Relaxed structures from a DFT study of interstitial Cr in Ta2O5 (C2/c)

They can include metastable forms and reference structures, such as a clean host or a free molecule. Learned potentials proposed many of the starting structures, and made any amorphous part.

A periodic cell (CrO50Ta20, charge +4, atomic moments summing to 1.8 μB), relaxed in r2SCAN:
71
Lattice="6.4114 -7.3006 0.0282 -7.7548 -2.4335 5.341 -5.068 -7.3006 -5.3974" pbc="T T T"
Ta -0.809 -13.455 -4.075
O -5.388 -6.793 -4.067
Ta -3.601 -10.906 -4.006
Ta -3.573 -6.31 -3.856
O -1.781 -14.956 -3.366
O -1.751 -10.072 -3.383
O 2.026 -11.805 -2.968
O -4.256 -9.415 -2.897
O -7.164 -10.021 -2.59
O -0.769 -7.554 -2.572
O -0.773 -12.43 -2.547
O -3.279 -11.806 -2.074
O 3.14 -9.355 -1.975
O -3.299 -6.916 -2.003
Ta -7.82 -8.557 -1.475
Ta -4.14 -13.366 -1.414
Ta -1.407 -10.903 -1.437
O -6.074 -7.799 -1.374
Ta -1.374 -6.023 -1.448
O 0.367 -10.229 -1.319
Ta -4.31 -8.539 -1.269
O 0.371 -5.309 -1.32
O -6.079 -12.796 -1.206
Ta 2.151 -10.905 -1.242
Ta 2.127 -6.059 -1.203
O -2.531 -14.288 -0.716
O -8.834 -11.847 -0.74
O -2.448 -9.364 -0.712
O 4.015 -6.886 -0.677
O -2.439 -4.496 -0.731
O -4.955 -5.163 -0.251
O -4.969 -10.028 -0.197
O 1.464 -2.709 -0.206
O 1.492 -7.557 -0.13
O -5.046 -14.808 -0.046
O -1.604 -11.91 0.11
O -7.814 -9.502 0.114
O -1.414 -6.987 0.138
O -1.394 -2.116 0.149
O -7.673 -14.197 0.217
O -10.331 -10.119 0.607
O -3.934 -2.798 0.624
Cr -6.107 -13.487 0.651
O -4.185 -12.576 0.7
O -3.947 -7.648 0.657
O 2.557 -5.164 0.671
Ta -8.493 -10.97 1.216
Ta -2.061 -8.475 1.193
Ta -8.56 -6.104 1.234
Ta -2.031 -3.623 1.191
O -6.671 -11.791 1.328
O -0.328 -9.277 1.282
O -6.8 -6.817 1.262
Ta -5.036 -6.128 1.308
Ta 1.435 -8.597 1.407
O -0.294 -4.376 1.353
Ta -4.869 -10.793 1.477
O -3.077 -5.212 1.949
O -3.112 -10.063 1.971
O -9.583 -7.655 1.97
O -5.601 -4.614 2.44
O -5.713 -9.42 2.512
O 0.738 -7.057 2.489
O -2.085 -7.606 2.836
O -8.546 -5.114 2.777
O -4.598 -6.95 3.327
O -4.608 -2.096 3.318
Ta -2.866 -6.028 3.696
Ta -2.727 -10.889 3.938
O -0.958 -10.212 3.999
Ta -5.616 -3.664 4.012

A periodic cell (CrO50Ta20, charge +2, atomic moments summing to 1.9 μB), relaxed in r2SCAN:
71
Lattice="6.4114 -7.3006 0.0282 -7.7548 -2.4335 5.341 -5.068 -7.3006 -5.3974" pbc="T T T"
Ta -0.79 -13.425 -4.083
Ta -3.635 -10.94 -3.968
O -5.401 -6.812 -4.032
Ta -3.599 -6.233 -3.905
O -1.785 -14.955 -3.37
O -1.776 -10.08 -3.372
O 2.044 -11.799 -2.962
O -4.289 -9.445 -2.862
O -7.184 -10.026 -2.58
O -0.774 -7.562 -2.556
O -0.776 -12.445 -2.526
O -3.281 -11.811 -2.04
O 3.115 -9.369 -1.967
O -3.298 -6.932 -2.01
Ta -7.837 -8.541 -1.465
Ta -1.444 -10.925 -1.429
O -6.08 -7.807 -1.362
Ta -1.413 -6.049 -1.433
Ta -4.188 -13.396 -1.34
O -6.08 -12.72 -1.322
O 0.342 -10.24 -1.32
Ta -4.306 -8.514 -1.267
O 0.341 -5.33 -1.315
Ta 2.119 -10.927 -1.238
Ta 2.111 -6.039 -1.2
O -2.463 -14.272 -0.703
O -8.869 -11.83 -0.734
O -2.458 -9.371 -0.704
O 3.979 -6.917 -0.665
O -2.465 -4.517 -0.723
O -4.968 -10.017 -0.173
O -4.967 -5.175 -0.229
O 1.45 -2.713 -0.159
O -4.987 -14.928 -0.15
O 1.463 -7.566 -0.131
O -1.572 -11.898 0.143
O -7.84 -9.487 0.122
O -1.44 -7.011 0.142
O -7.752 -14.253 0.201
O -1.443 -2.161 0.157
Cr -6.004 -13.422 0.583
O -10.356 -10.126 0.64
O -3.964 -2.806 0.638
O -4.128 -12.568 0.717
O -3.959 -7.655 0.667
O 2.504 -5.19 0.697
Ta -8.531 -10.97 1.225
Ta -2.084 -8.51 1.231
Ta -8.527 -6.114 1.245
Ta -2.097 -3.683 1.24
O -6.722 -11.742 1.318
O -0.34 -9.272 1.315
O -6.771 -6.811 1.312
Ta 1.43 -8.563 1.423
Ta -4.984 -6.11 1.364
O -0.331 -4.388 1.354
Ta -4.916 -10.818 1.479
O -3.132 -10.07 1.991
O -9.571 -7.655 1.967
O -3.146 -5.224 1.96
O -5.707 -9.424 2.531
O 0.738 -7.067 2.509
O -5.65 -4.604 2.473
O -2.114 -7.584 2.827
O -8.553 -5.129 2.797
O -4.636 -6.957 3.344
O -4.624 -2.101 3.345
Ta -2.837 -6.063 3.861
Ta -2.771 -10.926 3.967
O -1 -10.231 4.029
Ta -5.644 -3.656 4.045

A periodic cell (CrO50Ta20, charge +2, atomic moments summing to 3.5 μB), relaxed in r2SCAN:
71
Lattice="6.4114 -7.3006 0.0282 -7.7548 -2.4335 5.341 -5.068 -7.3006 -5.3974" pbc="T T T"
Ta -0.791 -13.429 -4.095
Ta -3.629 -10.925 -3.982
O -5.403 -6.815 -4.034
Ta -3.591 -6.257 -3.904
O -1.786 -14.953 -3.38
O -1.785 -10.081 -3.385
O 2.062 -11.845 -2.907
O -4.289 -9.442 -2.867
O -7.174 -10.028 -2.571
O -0.777 -7.554 -2.565
O -0.782 -12.434 -2.545
O -3.298 -11.823 -2.043
O 3.128 -9.348 -1.963
O -3.295 -6.935 -2.007
Ta -7.834 -8.55 -1.482
Ta -4.17 -13.396 -1.388
Ta -1.432 -10.912 -1.437
O -6.083 -7.795 -1.367
Ta -1.418 -6.04 -1.438
O 0.338 -10.233 -1.32
Ta -4.315 -8.512 -1.265
O 0.343 -5.321 -1.311
O -6.079 -12.78 -1.223
Ta 2.121 -10.91 -1.212
Ta 2.098 -6.049 -1.187
O -2.515 -14.283 -0.711
O -8.855 -11.828 -0.744
O -2.463 -9.37 -0.716
O 3.982 -6.913 -0.666
O -2.438 -4.508 -0.714
O -4.972 -10.014 -0.175
O -4.962 -5.16 -0.202
O 1.446 -2.72 -0.176
O -5.016 -14.881 -0.101
O 1.463 -7.579 -0.143
O -1.594 -11.909 0.124
O -7.843 -9.482 0.111
O -1.426 -7.015 0.134
O -7.75 -14.251 0.177
O -1.424 -2.159 0.155
O -10.356 -10.131 0.625
Cr -6.047 -13.435 0.72
O -4.177 -12.576 0.718
O -3.954 -7.659 0.663
O 2.496 -5.19 0.695
O -3.932 -2.805 0.669
Ta -8.528 -10.965 1.22
Ta -2.073 -8.511 1.206
Ta -8.551 -6.108 1.236
Ta -2.076 -3.677 1.229
O -0.333 -9.286 1.309
O -6.79 -6.806 1.287
O -6.72 -11.719 1.352
Ta 1.439 -8.594 1.409
Ta -5.005 -6.124 1.36
O -0.319 -4.399 1.373
Ta -4.907 -10.791 1.493
O -3.123 -10.073 1.977
O -9.575 -7.661 1.967
O -3.124 -5.222 1.972
O -5.709 -9.392 2.52
O 0.745 -7.056 2.486
O -5.646 -4.616 2.473
O -2.1 -7.579 2.805
O -8.555 -5.125 2.786
O -4.625 -2.095 3.332
O -4.62 -6.959 3.365
Ta -2.857 -6.075 3.816
Ta -2.763 -10.921 3.959
O -0.989 -10.228 4.028
Ta -5.635 -3.662 4.036

A periodic cell (CrO50Ta20), relaxed in r2SCAN:
71
Lattice="6.4114 -7.3006 0.0282 -7.7548 -2.4335 5.341 -5.068 -7.3006 -5.3974" pbc="T T T"
Ta -0.787 -13.409 -4.102
Ta -3.629 -10.957 -3.978
O -5.416 -6.815 -4.037
Ta -3.659 -6.076 -3.941
O -1.779 -14.949 -3.377
O -1.81 -10.079 -3.37
O 2.077 -11.793 -2.879
O -4.305 -9.466 -2.861
O -7.175 -10.016 -2.59
O -0.769 -12.444 -2.524
O -0.782 -7.564 -2.538
O -3.272 -11.798 -2.03
O 3.126 -9.377 -1.964
O -3.307 -6.951 -2.018
Ta -7.829 -8.53 -1.474
O -6.053 -12.622 -1.361
Ta -1.454 -10.936 -1.431
O -6.068 -7.809 -1.357
Ta -1.453 -6.079 -1.417
Ta -4.203 -13.382 -1.3
O 0.324 -10.211 -1.322
Ta -4.298 -8.533 -1.267
Ta 2.107 -6.074 -1.278
O 0.322 -5.367 -1.33
Ta 2.096 -10.885 -1.194
O -2.432 -14.269 -0.719
O -8.892 -11.828 -0.746
O -2.451 -9.382 -0.694
O 3.979 -6.918 -0.667
O -2.468 -4.518 -0.709
O -5.006 -14.939 -0.274
O -4.95 -10.058 -0.181
O -4.963 -5.155 -0.189
O 1.432 -2.705 -0.155
O 1.472 -7.575 -0.139
O -1.511 -11.909 0.144
O -7.857 -9.461 0.114
O -1.456 -2.16 0.13
O -7.724 -14.263 0.235
O -1.463 -7.036 0.152
Cr -5.896 -13.333 0.6
O -10.393 -10.088 0.617
O -3.97 -12.663 0.728
O -3.955 -7.664 0.679
O 2.497 -5.192 0.693
O -3.966 -2.791 0.663
Ta -8.618 -10.927 1.218
Ta -2.098 -3.677 1.231
O -6.876 -11.755 1.258
O -0.349 -9.255 1.333
Ta -2.129 -8.55 1.276
O -6.717 -6.832 1.324
Ta -8.488 -6.134 1.255
O -0.334 -4.388 1.336
Ta -5.011 -11.024 1.407
Ta 1.411 -8.516 1.445
Ta -4.946 -6.101 1.403
O -3.141 -10.096 1.988
O -9.556 -7.658 1.953
O -3.122 -5.215 1.983
O -5.701 -9.5 2.527
O 0.748 -7.024 2.49
O -5.641 -4.597 2.496
O -2.109 -7.573 2.846
O -8.516 -5.146 2.805
O -4.624 -2.09 3.341
O -4.615 -6.962 3.359
Ta -2.789 -10.92 3.926
Ta -2.766 -6.049 3.941
O -1.015 -10.225 4.008
Ta -5.651 -3.63 4.07

A periodic cell (CrO50Ta20, charge +6), relaxed in r2SCAN:
71
Lattice="6.4114 -7.3006 0.0282 -7.7548 -2.4335 5.341 -5.068 -7.3006 -5.3974" pbc="T T T"
Ta -0.652 -13.312 -4.125
O -5.34 -6.792 -4.049
Ta -3.583 -6.095 -3.996
Ta -3.77 -10.896 -3.907
O -1.756 -14.911 -3.436
O -1.806 -10.105 -3.331
O 2.34 -11.886 -2.828
O -4.347 -9.414 -2.841
O -0.635 -7.461 -2.719
O -0.763 -12.438 -2.527
O -7.207 -10.033 -2.47
O -3.292 -11.817 -2.022
O 3.037 -9.287 -2.002
O -3.183 -6.973 -2.019
Ta -7.914 -8.35 -1.728
O 0.326 -5.483 -1.558
Ta -4.313 -13.407 -1.379
O -6.069 -12.659 -1.411
Ta -1.457 -10.946 -1.41
O 0.314 -10.225 -1.415
Ta 2.07 -10.899 -1.26
O -6.13 -7.783 -1.348
Ta -1.596 -6.035 -1.289
Ta -4.35 -8.485 -1.229
Ta 2.166 -5.946 -0.992
O -8.823 -11.774 -0.781
O -2.451 -14.24 -0.706
O -2.483 -9.41 -0.683
O 3.914 -6.886 -0.67
O -2.465 -4.484 -0.644
O -4.929 -14.871 -0.189
O -4.993 -9.994 -0.151
O 1.413 -7.597 -0.23
O -4.987 -5.146 -0.198
O 1.485 -2.637 -0.09
O -7.878 -14.244 0.134
O -1.32 -11.884 0.2
O -1.422 -7.042 0.196
O -1.493 -2.09 0.195
O -7.666 -9.242 0.315
O -3.972 -12.532 0.637
O -10.226 -10.043 0.596
O -3.983 -2.788 0.643
O -3.966 -7.626 0.653
O 2.396 -5.172 0.72
Ta -8.641 -11.239 1.064
Ta -2.163 -8.586 1.243
Ta -8.604 -5.927 1.183
O -6.79 -11.618 1.304
O -0.395 -9.316 1.292
Ta 1.329 -8.572 1.348
O -0.4 -4.378 1.273
Ta -2.148 -3.574 1.285
Ta -4.957 -11.052 1.372
O -6.833 -6.981 1.383
Ta -4.907 -6.023 1.41
Cr -7.387 -8.651 1.842
O -9.249 -7.725 1.919
O -3.276 -10.043 2.014
O -3.178 -5.215 1.976
O -5.873 -9.247 2.325
O 0.765 -7.045 2.451
O -5.74 -4.633 2.503
O -2.107 -7.612 2.83
O -8.629 -5.12 2.819
O -4.655 -6.977 3.334
O -4.636 -2.071 3.31
Ta -2.727 -6.116 3.853
Ta -2.839 -10.907 3.963
O -1.061 -10.205 4.001
Ta -5.716 -3.603 4.041

A periodic cell (CrO50Ta20, charge +1, atomic moments summing to 1 μB), relaxed in r2SCAN:
71
Lattice="6.4114 -7.3006 0.0282 -7.7548 -2.4335 5.341 -5.068 -7.3006 -5.3974" pbc="T T T"
Ta -0.793 -13.413 -4.093
Ta -3.63 -10.951 -3.977
O -5.409 -6.81 -4.02
Ta -3.62 -6.191 -3.916
O -1.782 -14.955 -3.371
O -1.794 -10.079 -3.37
O 2.058 -11.77 -2.969
O -4.294 -9.454 -2.86
O -7.178 -10.021 -2.586
O -0.775 -12.441 -2.524
O -0.796 -7.565 -2.548
O -3.274 -11.804 -2.034
O 3.115 -9.386 -1.978
O -3.311 -6.931 -2.015
Ta -7.834 -8.538 -1.472
O -6.047 -12.662 -1.35
Ta -1.443 -10.928 -1.423
O -6.075 -7.812 -1.359
Ta -1.42 -6.062 -1.42
Ta -4.181 -13.383 -1.318
O 0.341 -10.239 -1.307
Ta -4.301 -8.521 -1.269
Ta 2.121 -6.058 -1.25
O 0.335 -5.348 -1.325
Ta 2.116 -10.928 -1.228
O -2.443 -14.277 -0.707
O -8.885 -11.817 -0.733
O -2.46 -9.378 -0.7
O 3.978 -6.919 -0.662
O -2.467 -4.52 -0.722
O -5.002 -14.918 -0.166
O -4.978 -10.038 -0.192
O -4.956 -5.179 -0.218
O 1.443 -2.706 -0.158
O 1.464 -7.561 -0.131
O -1.539 -11.908 0.144
O -7.852 -9.482 0.117
O -1.456 -7.028 0.145
O -1.455 -2.16 0.136
O -7.734 -14.269 0.211
Cr -5.968 -13.328 0.573
O -10.389 -10.108 0.633
O -3.966 -2.8 0.639
O -4.03 -12.618 0.719
O -3.959 -7.666 0.672
O 2.504 -5.187 0.7
Ta -8.571 -10.955 1.222
Ta -2.1 -3.678 1.234
O -0.345 -9.261 1.326
Ta -2.111 -8.532 1.265
O -6.738 -6.824 1.315
Ta -8.506 -6.129 1.255
O -0.332 -4.384 1.34
O -6.811 -11.749 1.364
Ta -4.964 -10.923 1.42
Ta 1.422 -8.542 1.427
Ta -4.96 -6.11 1.386
O -3.137 -10.081 1.987
O -9.564 -7.659 1.964
O -3.138 -5.213 1.967
O -5.686 -9.454 2.528
O 0.747 -7.06 2.519
O -5.654 -4.599 2.476
O -2.108 -7.567 2.839
O -8.531 -5.143 2.803
O -4.625 -2.102 3.346
O -4.625 -6.948 3.353
Ta -2.791 -10.925 3.937
Ta -2.799 -6.045 3.91
O -1.016 -10.228 4.017
Ta -5.657 -3.645 4.045

A periodic cell (CrO50Ta20, charge +3, atomic moments summing to 2.7 μB), relaxed in r2SCAN:
71
Lattice="6.4114 -7.3006 0.0282 -7.7548 -2.4335 5.341 -5.068 -7.3006 -5.3974" pbc="T T T"
Ta -0.783 -13.424 -4.103
Ta -3.609 -10.913 -4.002
O -5.392 -6.804 -4.047
Ta -3.578 -6.264 -3.918
O -1.779 -14.943 -3.384
O -1.762 -10.074 -3.388
O 2.064 -11.814 -2.945
O -4.269 -9.43 -2.887
O -0.769 -12.427 -2.551
O -7.165 -10.019 -2.592
O -0.768 -7.552 -2.577
O -3.278 -11.816 -2.064
O 3.13 -9.356 -1.976
O -3.288 -6.92 -2.022
Ta -7.815 -8.545 -1.49
Ta -1.398 -6.04 -1.453
Ta -4.146 -13.393 -1.409
Ta -1.416 -10.914 -1.443
O -6.067 -7.794 -1.375
O 0.363 -10.237 -1.321
Ta -4.295 -8.51 -1.283
O 0.355 -5.316 -1.326
O -6.062 -12.778 -1.211
Ta 2.147 -10.909 -1.236
Ta 2.111 -6.048 -1.199
O -8.845 -11.825 -0.753
O -2.498 -14.272 -0.724
O -2.446 -9.367 -0.721
O 3.998 -6.907 -0.677
O -2.445 -4.507 -0.725
O -4.96 -10.009 -0.194
O 1.481 -7.572 -0.151
O -4.949 -5.166 -0.237
O 1.463 -2.71 -0.198
O -5.005 -14.869 -0.107
O -1.587 -11.903 0.116
O -7.831 -9.481 0.103
O -1.418 -7.005 0.125
O -1.413 -2.151 0.148
O -7.731 -14.23 0.176
O -10.344 -10.123 0.606
O -3.938 -2.803 0.63
Cr -6.026 -13.419 0.684
O -4.164 -12.57 0.704
O -3.941 -7.65 0.654
O 2.52 -5.179 0.676
Ta -8.51 -10.964 1.207
Ta -2.062 -8.497 1.201
Ta -8.534 -6.109 1.235
Ta -2.054 -3.675 1.218
O -6.703 -11.721 1.342
O -0.318 -9.272 1.293
O -6.77 -6.803 1.283
Ta -4.99 -6.115 1.336
Ta 1.451 -8.587 1.401
O -0.301 -4.387 1.359
Ta -4.889 -10.782 1.469
O -3.112 -10.064 1.974
O -9.565 -7.654 1.956
O -3.098 -5.219 1.97
O -5.619 -4.605 2.446
O -5.696 -9.395 2.508
O 0.742 -7.045 2.468
O -2.085 -7.582 2.808
O -8.547 -5.121 2.777
O -4.604 -6.952 3.344
O -4.614 -2.087 3.316
Ta -2.853 -6.077 3.813
Ta -2.747 -10.912 3.954
O -0.975 -10.224 4.008
Ta -5.622 -3.654 4.014

A periodic cell (CrO50Ta20, charge +5, atomic moments summing to 0.9 μB), relaxed in r2SCAN:
71
Lattice="6.4114 -7.3006 0.0282 -7.7548 -2.4335 5.341 -5.068 -7.3006 -5.3974" pbc="T T T"
Ta -0.835 -13.505 -4.056
O -5.389 -6.774 -4.062
Ta -3.584 -10.896 -4.011
Ta -3.553 -6.361 -3.864
O -1.747 -10.082 -3.38
O -1.787 -14.971 -3.344
O 2.019 -11.736 -3.04
O -4.249 -9.404 -2.915
O -0.769 -12.433 -2.554
O -7.164 -10.029 -2.586
O -0.787 -7.55 -2.575
O -3.277 -11.807 -2.077
O 3.141 -9.355 -1.981
O -3.317 -6.903 -2
Ta -7.821 -8.578 -1.456
Ta -4.137 -13.355 -1.399
Ta -1.413 -10.914 -1.435
O -6.079 -7.808 -1.375
Ta -1.381 -6.019 -1.444
O 0.369 -10.235 -1.323
Ta -4.316 -8.548 -1.272
O 0.371 -5.313 -1.321
O -6.071 -12.806 -1.161
Ta 2.157 -10.846 -1.157
Ta 2.13 -6.05 -1.2
O -2.545 -14.303 -0.708
O -8.819 -11.854 -0.743
O -2.449 -9.368 -0.716
O 4.036 -6.869 -0.672
O -2.438 -4.482 -0.727
O -4.96 -5.173 -0.286
O -4.974 -10.034 -0.204
O 1.472 -2.728 -0.225
O 1.509 -7.547 -0.115
O -5.063 -14.819 -0.029
O -1.628 -11.921 0.112
O -7.804 -9.515 0.133
O -1.42 -6.984 0.137
O -1.39 -2.092 0.148
O -7.632 -14.128 0.266
O -10.328 -10.145 0.593
O -3.945 -2.786 0.624
Cr -6.122 -13.528 0.695
O -4.219 -12.583 0.683
O -3.952 -7.653 0.652
O 2.586 -5.161 0.671
Ta -8.482 -10.984 1.226
Ta -2.071 -8.471 1.189
Ta -8.562 -6.112 1.237
Ta -1.988 -3.6 1.179
O -6.67 -11.811 1.348
O -0.341 -9.286 1.275
O -6.809 -6.833 1.253
Ta -5.051 -6.136 1.278
Ta 1.397 -8.576 1.432
O -0.277 -4.38 1.361
Ta -4.88 -10.784 1.479
O -3.062 -5.202 1.918
O -3.118 -10.062 1.97
O -9.62 -7.65 1.971
O -5.589 -4.622 2.412
O -5.714 -9.415 2.514
O 0.718 -7.051 2.498
O -2.074 -7.602 2.84
O -8.548 -5.115 2.775
O -4.58 -6.94 3.323
O -4.61 -2.102 3.313
Ta -2.86 -5.996 3.628
Ta -2.709 -10.872 3.922
O -0.941 -10.215 3.994
Ta -5.605 -3.688 3.995

A periodic cell (CrO120Ta48, charge +4, atomic moments summing to 1.8 μB), relaxed in r2SCAN:
169
Lattice="-12.8228 0 -0.0563 -3.7247 7.3006 -10.7666 -3.7247 -7.3006 -10.7666" pbc="T T T"
O -17.843 -0.36 -20.911
O -7.79 0.501 -20.188
Ta -18.804 1.006 -20.019
O -10.569 -0.373 -19.515
O -13.072 0.264 -19.028
O -16.029 -0.252 -18.759
O -12.084 -2.096 -18.166
O -18.54 0.383 -18.179
Ta -10.234 -1.244 -17.552
Ta -16.587 1.284 -17.639
O -14.837 1.966 -17.55
O -8.47 -0.507 -17.483
Ta -13.051 1.226 -17.458
Ta -6.717 -1.254 -17.366
O -17.678 -2.083 -16.874
O -11.255 0.326 -16.854
O -17.663 2.786 -16.911
O -13.788 -0.269 -16.367
O -7.399 -2.744 -16.3
O -7.334 2.149 -16.326
O -16.619 0.304 -16.059
O -10.237 -2.181 -15.973
O -10.232 2.691 -16.029
O -12.767 -2.779 -15.485
O -6.338 -0.359 -15.464
O -12.737 2.067 -15.504
Ta -17.286 -1.159 -14.985
Ta -10.975 -3.667 -14.883
Ta -10.896 1.196 -14.909
O -15.537 2.903 -14.859
Ta -17.304 3.611 -14.917
O -9.19 -4.418 -14.8
O -15.547 -1.943 -14.82
Ta -13.783 -1.194 -14.789
O -9.124 0.484 -14.81
Ta -13.757 3.61 -14.786
Ta -7.457 -3.71 -14.731
Ta -7.356 1.205 -14.731
O -11.927 -0.362 -14.157
O -11.922 4.512 -14.183
O -5.485 -2.782 -14.142
O -5.507 2.073 -14.146
O -14.499 -4.617 -13.678
O -14.428 0.29 -13.658
O -14.446 5.123 -13.689
O -8.012 -2.188 -13.613
O -8.008 2.704 -13.622
O -17.322 -0.28 -13.369
O -17.321 4.59 -13.361
O -17.315 -5.17 -13.329
O -10.953 -2.719 -13.303
O -10.907 2.158 -13.338
O -7.002 -4.523 -12.757
O -13.456 -2.078 -12.834
O -7.007 0.332 -12.776
O -13.413 2.795 -12.82
O -7.002 5.217 -12.769
Ta -5.268 -3.599 -12.405
Ta -11.56 3.687 -12.256
Ta -11.575 -6.138 -12.25
Ta -14.304 -3.643 -12.175
Ta -11.573 -1.162 -12.229
Ta -5.159 1.23 -12.191
O -16.215 1.943 -12.171
Ta -5.159 6.097 -12.188
O -9.818 -5.379 -12.106
O -9.801 -0.51 -12.1
Ta -14.428 1.271 -12.093
O -9.788 4.376 -12.137
Ta -14.447 6.055 -12.116
Ta -8.054 -6.114 -12
O -16.239 -3.052 -11.973
Ta -8.015 -1.202 -12.047
Ta -8.013 3.658 -12.041
O -12.685 -4.545 -11.49
O -6.176 -2.118 -11.463
O -12.595 0.366 -11.495
O -12.597 5.218 -11.489
O -6.177 2.764 -11.45
O -15.098 -0.248 -10.968
O -15.107 4.587 -10.965
O -8.691 -2.712 -10.935
O -8.684 2.148 -10.931
O -8.67 7.011 -10.899
O -15.209 -5.059 -10.812
O -11.752 -2.175 -10.669
O -11.564 2.734 -10.657
O -11.608 -7.042 -10.649
O -5.121 0.233 -10.625
O -5.182 5.144 -10.612
O -5.006 -4.462 -10.499
O -7.611 -5.194 -10.1
Cr -16.27 -3.729 -10.109
O -14.347 -2.831 -10.075
O -7.648 -0.369 -10.084
O -14.089 2.095 -10.124
O -7.682 4.505 -10.084
Ta -12.212 1.264 -9.568
Ta -5.9 -6.176 -9.475
O -10.499 -4.355 -9.453
Ta -12.262 -3.675 -9.524
Ta -5.88 -1.193 -9.503
O -10.469 0.487 -9.453
Ta -5.833 3.626 -9.502
Ta -12.238 6.03 -9.541
Ta -8.699 -3.652 -9.356
O -4.011 -2.043 -9.411
O -4.06 2.926 -9.409
Ta -15.11 3.632 -9.387
O -10.478 5.326 -9.432
Ta -15.034 -1.039 -9.326
Ta -8.7 1.217 -9.345
Ta -8.709 6.012 -9.326
O -13.319 -5.217 -8.791
O -6.843 -2.779 -8.781
O -13.269 -0.334 -8.81
O -6.856 2.076 -8.766
O -13.273 4.521 -8.797
O -3.065 -4.501 -8.329
O -9.361 -2.162 -8.27
O -3.049 0.311 -8.204
O -9.376 2.7 -8.243
O -2.944 5.159 -8.212
O -12.291 -2.699 -7.977
O -12.261 2.164 -7.962
O -5.84 -5.147 -7.948
O -5.822 -0.271 -7.933
O -5.85 4.579 -7.919
O -8.338 -4.52 -7.428
O -14.774 -2.065 -7.409
O -8.342 0.335 -7.41
O -14.777 2.779 -7.424
Ta -6.505 -3.641 -6.829
Ta -12.928 -1.202 -6.81
O -11.145 -0.505 -6.765
Ta -6.538 1.247 -6.812
Ta -12.937 3.656 -6.84
O -11.163 4.372 -6.751
O -4.722 -2.928 -6.732
Ta -9.375 -1.21 -6.684
O -4.755 1.959 -6.699
Ta -9.397 3.655 -6.66
Ta -2.952 -3.6 -6.592
Ta -2.992 1.274 -6.591
O -7.519 -2.095 -6.092
O -13.949 0.348 -6.106
O -7.549 2.776 -6.071
O -10.026 -2.727 -5.589
O -10.05 2.144 -5.558
O -3.629 -0.263 -5.512
O -12.917 -2.171 -5.261
O -6.524 0.263 -5.252
O -12.949 2.703 -5.259
O -2.618 -2.787 -4.716
O -9.028 -0.372 -4.739
O -2.638 2.09 -4.67
Ta -7.16 -1.264 -4.171
Ta -13.585 1.177 -4.169
O -11.829 0.459 -4.086
O -5.396 -1.954 -4.047
Ta -10.04 1.137 -4.014
Ta -3.625 -1.228 -3.941
O -1.793 -0.35 -3.369
O -8.249 2.076 -3.386
O -4.302 0.272 -2.828
O -7.189 -0.292 -2.576
O -9.718 0.335 -2.048
O -12.485 -0.499 -1.397
O -2.421 0.398 -0.673
